Relaxed structures: Pt13In9 with Al on 4 of 9 In sites

The cell and atoms relaxed within their starting symmetry. The learned potential PET-MAD chose the sites of any additives.

The crystal (Al4In5Pt13), relaxed in r2SCAN:
22
Lattice="6.8927 -0.0963 -0.1133 -1.6801 6.7423 0.116 -2.7944 -3.1694 7.897" pbc="T T T"
Pt 1.292 1.429 0.253
Al 5.874 0.662 0.786
In 1.576 4.172 1.269
Pt 3.858 2.2 1.494
Pt 4.4 -0.472 2.552
Pt -0.112 2.472 2.616
In -1.953 4.642 2.572
Al 1.99 0.846 2.67
Pt 2.051 -1.518 3.724
Pt 2.533 3.359 3.714
Al 4.648 1.705 3.895
Pt -0.132 0.149 4.133
Pt 2.534 0.992 5.231
Pt -2.066 4.035 5.339
In 4.309 -1.201 5.363
In 0.433 2.839 5.386
Pt -1.504 1.202 6.407
In 0.774 -0.653 6.609
Al -3.402 2.754 7.14
Pt 3.263 -0.038 7.781
Pt 1.281 1.888 7.842
Pt -0.949 3.511 7.905
